Relaxed structures: monolayer MoSSe (S side down) on TaS2

The learned potential PET-MAD placed the sheet on the contact. DFT then relaxed the sheet and the contact's outer planes.

The sheet on a slab of the contact (MoS5SeTa2), relaxed in r2SCAN+rVV10:
9
Lattice="3.2367 0 0 -1.6183 2.803 0 0 0 29.9237" pbc="T T F"
S 0 1.869 7.224
Ta 1.618 0.934 8.809
S 0 1.869 10.384
S 0.013 0.005 13.344
Ta 1.631 0.939 14.923
S 0.013 0.005 16.504
S 1.637 0.942 19.537
Mo 0.019 1.876 21.057
Se 1.637 0.942 22.748

The sheet on a slab of the contact (Mo13S61Se13Ta24), relaxed in r2SCAN+rVV10:
111
Lattice="-3.2367 11.2121 0 -8.0916 -8.4091 0 0 0 29.8259" pbc="T T F"
S -5.394 -5.606 7.104
S -7.822 -3.27 7.104
S -4.585 -2.336 7.104
S -1.349 -1.401 7.104
S -7.013 0 7.104
S -3.776 0.934 7.104
S -0.539 1.869 7.104
S -9.44 2.336 7.104
S -6.204 3.27 7.104
S -2.967 4.205 7.104
S -5.394 6.54 7.104
S -2.158 7.475 7.104
Ta -6.743 -7.008 8.647
Ta -5.934 -3.737 8.647
Ta -2.697 -2.803 8.647
Ta -8.361 -1.402 8.647
Ta -5.125 -0.467 8.647
Ta -1.888 0.467 8.647
Ta -7.552 1.869 8.647
Ta -4.316 2.803 8.647
Ta -1.079 3.737 8.647
Ta -6.743 5.139 8.647
Ta -3.506 6.073 8.647
Ta -2.697 9.343 8.647
S -5.394 -5.606 10.181
S -7.822 -3.27 10.181
S -4.585 -2.336 10.181
S -1.349 -1.401 10.181
S -7.013 0 10.181
S -3.776 0.934 10.181
S -0.539 1.869 10.181
S -9.44 2.336 10.181
S -6.204 3.27 10.181
S -2.967 4.205 10.181
S -5.394 6.54 10.181
S -2.158 7.475 10.181
S -7.266 -5.121 13.165
S -4.073 -4.207 13.162
S -6.474 -1.879 13.151
S -3.245 -0.934 13.209
S -8.936 0.483 13.158
S -5.666 1.419 13.156
S -2.448 2.341 13.151
S -8.104 3.741 13.23
S -4.862 4.644 13.158
S -1.624 5.609 13.203
S -4.048 7.953 13.15
S -3.241 11.203 13.159
Ta -6.826 -6.992 14.723
Ta -5.938 -3.721 14.714
Ta -8.317 -1.346 14.7
Ta -5.192 -0.443 14.706
Ta -1.859 0.514 14.708
Ta -7.537 1.804 14.718
Ta -4.316 2.792 14.707
Ta -1.069 3.669 14.704
Ta -6.701 5.19 14.721
Ta -3.586 6.088 14.7
Ta -5.932 8.352 14.707
Ta -2.721 9.347 14.705
S -3.249 -0.935 16.212
S -8.105 3.738 16.221
S -1.621 5.613 16.183
S -7.269 -5.11 16.265
S -4.071 -4.201 16.272
S -6.477 -1.866 16.262
S -0.017 -0.016 16.271
S -8.947 0.479 16.254
S -5.66 1.416 16.271
S -2.441 2.34 16.264
S -4.849 4.638 16.26
S -4.054 7.945 16.253
S -8.324 -5.652 19.539
S -6.703 -2.857 19.542
S -3.457 -2.842 19.531
S -8.306 -0.052 19.548
S -5.078 -0.047 19.528
S -1.838 -0.041 19.528
S -9.924 2.757 19.534
S -6.694 2.764 19.532
S -3.468 2.769 19.538
S -8.318 5.564 19.531
S -5.078 5.577 19.545
S -3.446 8.371 19.55
S -1.846 5.564 19.558
Mo -8.313 -7.521 21.056
Mo -6.7 -4.721 21.06
Mo -8.313 -1.917 21.07
Mo -5.078 -1.914 21.054
Mo -1.839 -1.908 21.056
Mo -9.923 0.893 21.066
Mo -6.69 0.892 21.057
Mo -3.46 0.892 21.051
Mo -8.312 3.696 21.056
Mo -5.081 3.701 21.06
Mo -1.847 3.693 21.066
Mo -6.7 6.503 21.058
Mo -3.46 6.503 21.072
Se -3.459 -2.841 22.747
Se -5.074 -0.045 22.744
Se -1.843 -0.04 22.745
Se -6.696 2.761 22.749
Se -8.315 5.563 22.749
Se -8.317 -5.655 22.752
Se -6.691 -2.852 22.753
Se -8.305 -0.043 22.756
Se -9.929 2.764 22.75
Se -3.467 2.757 22.75
Se -5.084 5.568 22.755
Se -1.843 5.561 22.762
Se -3.458 8.375 22.756
